Relaxed surfaces of Mn3ZnN (Pm-3m)

Miller indices refer to the conventional cell with roughly a = 3.9 Å. A slab's termination, or an adsorbate's site, needn't be the most stable one. Unless it was free, the lattice is the bulk crystal's, which may come from another functional.

A (100) slab (36 Mn, 12 N and 12 Zn atoms), relaxed in RPBE with the first 32 atoms held:
60
Lattice="5.5125 0 0 0 11.0806 0 0 0 24.123" pbc="T T F"
N 0 2.662 5.827
N 2.756 5.398 5.762
N 0 8.202 5.827
N 2.756 10.938 5.762
Mn 1.393 1.268 5.893
Mn 4.12 1.268 5.893
Mn 1.393 6.809 5.893
Mn 4.12 6.809 5.893
Mn 1.4 4.005 5.972
Mn 4.113 4.005 5.972
Mn 1.4 9.545 5.972
Mn 4.113 9.545 5.972
Mn 2.756 5.425 7.843
Zn 0 5.496 7.83
Zn 0 11.036 7.83
Mn 2.756 10.965 7.843
Zn 2.756 2.647 7.902
Mn 0 2.75 7.873
Zn 2.756 8.188 7.902
Mn 0 8.29 7.873
N 0 2.729 9.838
Mn 1.344 4.137 9.798
Mn 4.169 4.137 9.798
N 2.756 5.499 9.838
N 0 8.269 9.838
Mn 1.344 9.677 9.798
Mn 4.169 9.677 9.798
N 2.756 11.039 9.838
Mn 1.344 1.32 9.879
Mn 4.169 1.32 9.879
Mn 1.344 6.861 9.879
Mn 4.169 6.861 9.879
Mn 2.756 0.061 11.819
Mn 0 2.694 11.797
Zn 2.756 2.811 11.782
Zn 0 5.484 11.844
Mn 2.756 5.601 11.819
Mn 0 8.234 11.797
Zn 2.756 8.352 11.782
Zn 0 11.025 11.844
N 2.756 0.018 13.749
N 0 2.809 13.748
N 2.756 5.559 13.749
N 0 8.349 13.748
Mn 1.414 1.439 13.784
Mn 4.098 1.439 13.784
Mn 1.42 4.15 13.843
Mn 4.092 4.15 13.843
Mn 1.414 6.979 13.784
Mn 4.098 6.979 13.784
Mn 1.42 9.69 13.843
Mn 4.092 9.69 13.843
Zn 0 0.103 15.654
Zn 0 5.643 15.654
Mn 2.756 0.003 15.829
Zn 2.756 2.766 15.761
Mn 0 2.89 15.842
Mn 2.756 5.543 15.829
Zn 2.756 8.307 15.761
Mn 0 8.431 15.842

A (100) slab with C added as an adsorbate (1 C, 72 Mn, 24 N and 24 Zn atoms, net moment 1.6 μB), relaxed in RPBE with the first 56 atoms held:
121
Lattice="11.0251 0 0 0 11.0806 0 0 0 24.123" pbc="T T F"
Mn 0 2.827 5.801
Mn 5.513 2.827 5.801
Mn 2.756 5.487 5.814
Mn 8.269 5.487 5.814
Mn 0 8.367 5.801
Mn 5.513 8.367 5.801
Mn 2.756 11.027 5.814
Mn 8.269 11.027 5.814
Zn 2.756 2.706 5.881
Zn 8.269 2.706 5.881
Zn 2.756 8.247 5.881
Zn 8.269 8.247 5.881
Zn 0 0.044 5.989
Zn 5.513 0.044 5.989
Zn 0 5.584 5.989
Zn 5.513 5.584 5.989
Mn 1.421 4.09 7.795
Mn 4.092 4.09 7.795
Mn 6.933 4.09 7.795
Mn 9.604 4.09 7.795
Mn 1.421 9.63 7.795
Mn 4.092 9.63 7.795
Mn 6.933 9.63 7.795
Mn 9.604 9.63 7.795
Mn 1.415 1.38 7.862
Mn 4.098 1.38 7.862
Mn 6.927 1.38 7.862
Mn 9.61 1.38 7.862
N 0 2.75 7.889
N 5.513 2.75 7.889
N 2.756 5.498 7.893
N 8.269 5.498 7.893
Mn 1.415 6.92 7.862
Mn 4.098 6.92 7.862
Mn 6.927 6.92 7.862
Mn 9.61 6.92 7.862
N 0 8.291 7.889
N 5.513 8.291 7.889
N 2.756 11.039 7.893
N 8.269 11.039 7.893
Mn 2.756 0.002 9.823
Mn 8.269 0.002 9.823
Mn 0 2.657 9.839
Mn 5.513 2.657 9.839
Zn 0 5.437 9.798
Zn 5.513 5.437 9.798
Mn 2.756 5.542 9.823
Mn 8.269 5.542 9.823
Mn 0 8.198 9.839
Mn 5.513 8.198 9.839
Zn 0 10.978 9.798
Zn 5.513 10.978 9.798
Zn 2.756 2.762 9.864
Zn 8.269 2.762 9.864
Zn 2.756 8.303 9.864
Zn 8.269 8.303 9.864
Mn 1.345 1.269 11.768
Mn 4.168 1.269 11.768
Mn 6.858 1.28 11.751
Mn 9.679 1.28 11.751
N -0.001 2.683 11.8
N 5.514 2.683 11.8
Mn 1.348 4.086 11.843
Mn 4.165 4.086 11.843
Mn 6.855 4.097 11.84
Mn 9.683 4.097 11.84
N 2.756 5.449 11.811
N 8.269 5.455 11.813
Mn 1.342 6.811 11.755
Mn 4.17 6.811 11.755
Mn 6.856 6.818 11.762
Mn 9.682 6.818 11.762
N 0 8.226 11.796
N 5.512 8.226 11.796
Mn 1.347 9.633 11.831
Mn 4.166 9.633 11.831
Mn 6.857 9.638 11.837
Mn 9.68 9.638 11.837
N 2.756 10.991 11.819
N 8.269 10.997 11.803
Zn 2.756 2.575 13.742
Zn 8.269 2.608 13.738
Zn 2.756 8.119 13.667
Zn 8.269 8.148 13.73
Mn 0.001 2.685 13.769
Mn 5.511 2.685 13.769
Zn 0.01 5.447 13.824
Mn 2.756 5.358 13.797
Zn 5.503 5.447 13.824
Mn 8.269 5.363 13.8
Mn 0.022 8.249 13.762
Mn 5.491 8.249 13.762
Mn 2.756 10.834 13.816
Mn 8.269 10.941 13.789
Zn 0.003 10.984 13.814
Zn 5.51 10.984 13.814
Mn 6.909 9.529 15.631
Mn 9.629 9.529 15.631
Mn 1.408 3.936 15.657
Mn 4.105 3.936 15.657
Mn 6.904 3.958 15.681
Mn 9.634 3.958 15.681
Mn 6.909 6.767 15.717
Mn 9.628 6.767 15.717
Mn 1.383 1.189 15.76
Mn 4.13 1.189 15.76
Mn 6.912 1.239 15.752
Mn 9.626 1.239 15.752
N 0.006 2.605 15.812
N 5.507 2.605 15.812
N 2.756 5.301 15.844
Mn 1.419 6.772 15.814
Mn 4.093 6.772 15.814
N 5.552 8.179 15.777
N 10.986 8.179 15.777
Mn 1.48 9.401 15.752
Mn 4.033 9.401 15.752
N 2.756 10.917 15.837
N 8.269 5.351 15.876
N 8.269 10.912 15.866
C 2.756 8.157 16.182

A (100) slab (72 Mn, 24 N and 24 Zn atoms), relaxed in RPBE with the first 56 atoms held:
120
Lattice="11.0251 0 0 0 11.0806 0 0 0 24.123" pbc="T T F"
Mn 0 2.827 5.801
Mn 5.513 2.827 5.801
Mn 2.756 5.487 5.814
Mn 8.269 5.487 5.814
Mn 0 8.367 5.801
Mn 5.513 8.367 5.801
Mn 2.756 11.027 5.814
Mn 8.269 11.027 5.814
Zn 2.756 2.706 5.881
Zn 8.269 2.706 5.881
Zn 2.756 8.247 5.881
Zn 8.269 8.247 5.881
Zn 0 0.044 5.989
Zn 5.513 0.044 5.989
Zn 0 5.584 5.989
Zn 5.513 5.584 5.989
Mn 1.421 4.09 7.795
Mn 4.092 4.09 7.795
Mn 6.933 4.09 7.795
Mn 9.604 4.09 7.795
Mn 1.421 9.63 7.795
Mn 4.092 9.63 7.795
Mn 6.933 9.63 7.795
Mn 9.604 9.63 7.795
Mn 1.415 1.38 7.862
Mn 4.098 1.38 7.862
Mn 6.927 1.38 7.862
Mn 9.61 1.38 7.862
N 0 2.75 7.889
N 5.513 2.75 7.889
N 2.756 5.498 7.893
N 8.269 5.498 7.893
Mn 1.415 6.92 7.862
Mn 4.098 6.92 7.862
Mn 6.927 6.92 7.862
Mn 9.61 6.92 7.862
N 0 8.291 7.889
N 5.513 8.291 7.889
N 2.756 11.039 7.893
N 8.269 11.039 7.893
Mn 2.756 0.002 9.823
Mn 8.269 0.002 9.823
Mn 0 2.657 9.839
Mn 5.513 2.657 9.839
Zn 0 5.437 9.798
Zn 5.513 5.437 9.798
Mn 2.756 5.542 9.823
Mn 8.269 5.542 9.823
Mn 0 8.198 9.839
Mn 5.513 8.198 9.839
Zn 0 10.978 9.798
Zn 5.513 10.978 9.798
Zn 2.756 2.762 9.864
Zn 8.269 2.762 9.864
Zn 2.756 8.303 9.864
Zn 8.269 8.303 9.864
Mn 1.346 1.276 11.758
Mn 4.167 1.276 11.758
Mn 6.859 1.276 11.758
Mn 9.679 1.276 11.758
N 0 2.684 11.799
N 5.512 2.684 11.8
Mn 1.348 4.091 11.84
Mn 4.165 4.092 11.84
Mn 6.86 4.091 11.842
Mn 9.677 4.091 11.842
N 2.756 5.452 11.812
N 8.269 5.452 11.813
Mn 1.346 6.816 11.757
Mn 4.166 6.816 11.757
Mn 6.858 6.816 11.756
Mn 9.68 6.816 11.756
N 0 8.224 11.799
N 5.512 8.224 11.799
Mn 1.348 9.631 11.839
Mn 4.164 9.631 11.839
Mn 6.86 9.632 11.841
Mn 9.678 9.632 11.841
N 2.756 10.993 11.812
N 8.269 10.993 11.813
Zn 2.756 2.593 13.742
Zn 8.269 2.597 13.742
Zn 2.756 8.134 13.736
Zn 8.269 8.137 13.742
Mn 0.002 2.693 13.767
Mn 5.511 2.693 13.767
Zn 0 5.444 13.811
Mn 2.756 5.369 13.801
Zn 5.512 5.444 13.811
Mn 8.269 5.371 13.805
Mn 0.001 8.234 13.766
Mn 5.511 8.234 13.766
Mn 2.756 10.91 13.801
Mn 8.269 10.911 13.804
Zn 0.001 10.983 13.811
Zn 5.511 10.983 13.811
Mn 6.906 1.216 15.75
Mn 9.632 1.216 15.75
Mn 1.401 3.949 15.673
Mn 4.111 3.949 15.673
Mn 6.908 3.953 15.673
Mn 9.629 3.954 15.673
Mn 1.392 6.751 15.745
Mn 4.12 6.751 15.745
Mn 1.401 9.487 15.668
Mn 4.112 9.487 15.668
Mn 6.909 9.495 15.677
Mn 9.629 9.495 15.676
Mn 1.392 1.208 15.752
Mn 4.121 1.208 15.751
N 0.002 2.606 15.812
N 5.511 2.606 15.812
Mn 6.906 6.756 15.752
Mn 9.632 6.756 15.752
N 0.002 8.147 15.812
N 5.511 8.147 15.812
N 2.756 5.341 15.882
N 8.269 5.346 15.885
N 2.756 10.878 15.878
N 8.269 10.89 15.885

A (100) slab with O added as an adsorbate (72 Mn, 24 N, 1 O and 24 Zn atoms, net moment 0.1 μB), relaxed in RPBE with the first 56 atoms held:
121
Lattice="11.0251 0 0 0 11.0806 0 0 0 24.123" pbc="T T F"
Mn 0 2.827 5.801
Mn 5.513 2.827 5.801
Mn 2.756 5.487 5.814
Mn 8.269 5.487 5.814
Mn 0 8.367 5.801
Mn 5.513 8.367 5.801
Mn 2.756 11.027 5.814
Mn 8.269 11.027 5.814
Zn 2.756 2.706 5.881
Zn 8.269 2.706 5.881
Zn 2.756 8.247 5.881
Zn 8.269 8.247 5.881
Zn 0 0.044 5.989
Zn 5.513 0.044 5.989
Zn 0 5.584 5.989
Zn 5.513 5.584 5.989
Mn 1.421 4.09 7.795
Mn 4.092 4.09 7.795
Mn 6.933 4.09 7.795
Mn 9.604 4.09 7.795
Mn 1.421 9.63 7.795
Mn 4.092 9.63 7.795
Mn 6.933 9.63 7.795
Mn 9.604 9.63 7.795
Mn 1.415 1.38 7.862
Mn 4.098 1.38 7.862
Mn 6.927 1.38 7.862
Mn 9.61 1.38 7.862
N 0 2.75 7.889
N 5.513 2.75 7.889
N 2.756 5.498 7.893
N 8.269 5.498 7.893
Mn 1.415 6.92 7.862
Mn 4.098 6.92 7.862
Mn 6.927 6.92 7.862
Mn 9.61 6.92 7.862
N 0 8.291 7.889
N 5.513 8.291 7.889
N 2.756 11.039 7.893
N 8.269 11.039 7.893
Mn 2.756 0.002 9.823
Mn 8.269 0.002 9.823
Mn 0 2.657 9.839
Mn 5.513 2.657 9.839
Zn 0 5.437 9.798
Zn 5.513 5.437 9.798
Mn 2.756 5.542 9.823
Mn 8.269 5.542 9.823
Mn 0 8.198 9.839
Mn 5.513 8.198 9.839
Zn 0 10.978 9.798
Zn 5.513 10.978 9.798
Zn 2.756 2.762 9.864
Zn 8.269 2.762 9.864
Zn 2.756 8.303 9.864
Zn 8.269 8.303 9.864
Mn 6.856 6.811 11.742
Mn 9.682 6.811 11.742
Mn 1.345 1.275 11.753
Mn 4.167 1.275 11.753
Mn 6.858 1.274 11.768
Mn 9.68 1.274 11.768
N 0.001 2.684 11.799
N 5.512 2.684 11.799
Mn 1.343 4.094 11.84
Mn 4.169 4.094 11.84
Mn 6.862 4.091 11.845
Mn 9.675 4.091 11.845
N 2.756 5.451 11.812
N 8.269 5.455 11.818
Mn 1.344 6.814 11.761
Mn 4.169 6.814 11.761
N 5.517 8.222 11.798
N 11.021 8.222 11.798
Mn 1.345 9.63 11.849
Mn 4.168 9.63 11.849
Mn 6.857 9.637 11.834
Mn 9.681 9.637 11.834
N 2.756 10.99 11.806
N 8.269 10.994 11.822
Zn 2.756 2.601 13.739
Zn 8.269 2.601 13.741
Zn 2.756 8.134 13.731
Zn 8.269 8.147 13.657
Mn 0.006 2.687 13.766
Mn 5.507 2.687 13.766
Mn 2.756 5.358 13.8
Zn 5.524 5.449 13.822
Mn 8.269 5.433 13.814
Zn 11.014 5.449 13.822
Mn 5.543 8.227 13.771
Mn 10.995 8.227 13.771
Mn 8.269 10.848 13.823
Mn 2.756 10.936 13.794
Zn 5.52 10.974 13.823
Zn 11.018 10.974 13.823
Mn 6.906 3.965 15.65
Mn 9.631 3.965 15.65
Mn 1.41 9.511 15.638
Mn 4.103 9.511 15.638
Mn 6.898 1.215 15.73
Mn 9.64 1.215 15.73
Mn 1.395 3.949 15.676
Mn 4.118 3.949 15.676
Mn 1.406 6.737 15.734
Mn 4.107 6.737 15.734
Mn 1.39 1.222 15.761
Mn 4.123 1.222 15.761
N 5.517 2.612 15.809
N 11.021 2.612 15.809
N 0.066 8.151 15.784
N 5.446 8.151 15.784
Mn 6.937 9.448 15.818
Mn 9.601 9.448 15.818
N 2.756 5.33 15.88
N 8.269 5.328 15.867
Mn 6.927 6.795 15.891
Mn 9.61 6.795 15.891
N 2.756 10.9 15.866
N 8.269 10.929 15.87
O 8.269 8.145 16.656

A (100) slab with O added as an adsorbate (72 Mn, 24 N, 1 O and 24 Zn atoms, net moment 0.3 μB), relaxed in RPBE with the first 64 atoms held:
121
Lattice="11.0251 0 0 0 11.0806 0 0 0 24.123" pbc="T T F"
N 0 2.662 5.827
N 5.513 2.662 5.827
N 2.756 5.398 5.762
N 8.269 5.398 5.762
N 0 8.202 5.827
N 5.513 8.202 5.827
N 2.756 10.938 5.762
N 8.269 10.938 5.762
Mn 1.393 1.268 5.893
Mn 4.12 1.268 5.893
Mn 6.905 1.268 5.893
Mn 9.633 1.268 5.893
Mn 1.393 6.809 5.893
Mn 4.12 6.809 5.893
Mn 6.905 6.809 5.893
Mn 9.633 6.809 5.893
Mn 1.4 4.005 5.972
Mn 4.113 4.005 5.972
Mn 6.912 4.005 5.972
Mn 9.626 4.005 5.972
Mn 1.4 9.545 5.972
Mn 4.113 9.545 5.972
Mn 6.912 9.545 5.972
Mn 9.626 9.545 5.972
Mn 2.756 5.425 7.843
Mn 8.269 5.425 7.843
Zn 0 5.496 7.83
Zn 5.513 5.496 7.83
Zn 0 11.036 7.83
Mn 2.756 10.965 7.843
Zn 5.513 11.036 7.83
Mn 8.269 10.965 7.843
Zn 2.756 2.647 7.902
Zn 8.269 2.647 7.902
Mn 0 2.75 7.873
Mn 5.513 2.75 7.873
Zn 2.756 8.188 7.902
Zn 8.269 8.188 7.902
Mn 0 8.29 7.873
Mn 5.513 8.29 7.873
N 0 2.729 9.838
N 5.513 2.729 9.838
Mn 1.344 4.137 9.798
Mn 4.169 4.137 9.798
Mn 6.856 4.137 9.798
Mn 9.681 4.137 9.798
N 2.756 5.499 9.838
N 8.269 5.499 9.838
N 0 8.269 9.838
N 5.513 8.269 9.838
Mn 1.344 9.677 9.798
Mn 4.169 9.677 9.798
Mn 6.856 9.677 9.798
Mn 9.681 9.677 9.798
N 2.756 11.039 9.838
N 8.269 11.039 9.838
Mn 1.344 1.32 9.879
Mn 4.169 1.32 9.879
Mn 6.856 1.32 9.879
Mn 9.681 1.32 9.879
Mn 1.344 6.861 9.879
Mn 4.169 6.861 9.879
Mn 6.856 6.861 9.879
Mn 9.681 6.861 9.879
Mn 2.758 0.046 11.807
Mn 8.266 0.063 11.818
Mn 5.524 2.693 11.793
Mn 11.011 2.684 11.8
Zn 2.769 2.796 11.761
Zn 8.274 2.812 11.786
Zn 5.507 5.481 11.848
Zn 11.017 5.49 11.837
Mn 2.78 5.624 11.823
Mn 8.274 5.593 11.823
Mn 5.496 8.228 11.8
Mn 11.016 8.239 11.796
Zn 2.745 8.344 11.783
Zn 8.261 8.348 11.783
Zn 5.515 11.014 11.839
Zn 11.022 11.029 11.843
N 2.758 -0.001 13.732
Mn 4.126 1.4 13.746
N 5.511 2.8 13.745
Mn 1.421 4.118 13.662
N 11.003 8.361 13.738
N 8.26 0.023 13.751
Mn 1.426 1.431 13.767
Mn 6.937 1.439 13.784
Mn 9.609 1.453 13.807
N 11.024 2.808 13.779
Mn 6.926 4.143 13.822
N 2.723 5.554 13.775
N 8.252 5.558 13.757
Mn 1.372 6.967 13.786
Mn 4.052 6.965 13.823
Mn 6.902 6.969 13.775
Mn 9.597 6.98 13.803
N 5.496 8.332 13.751
Mn 1.409 9.689 13.823
Mn 4.077 9.66 13.838
Mn 6.924 9.682 13.841
Mn 9.595 9.705 13.83
Mn 4.081 4.148 13.852
Mn 9.607 4.169 13.88
Zn 5.506 0.089 15.647
Zn -0.001 0.203 15.676
Zn 2.883 2.628 15.689
Zn 5.42 5.63 15.655
Zn 8.337 2.767 15.77
Mn 5.607 2.891 15.831
Mn 0.22 3.179 15.832
Mn 2.482 5.374 15.836
Mn 8.12 5.528 15.829
Zn 10.832 5.86 15.806
Zn 2.728 8.254 15.755
Zn 8.267 8.302 15.768
Mn 5.502 8.424 15.836
Mn 0.004 8.584 15.823
Mn 2.741 11.003 15.807
Mn 8.267 11.072 15.83
O 1.031 4.56 16.851
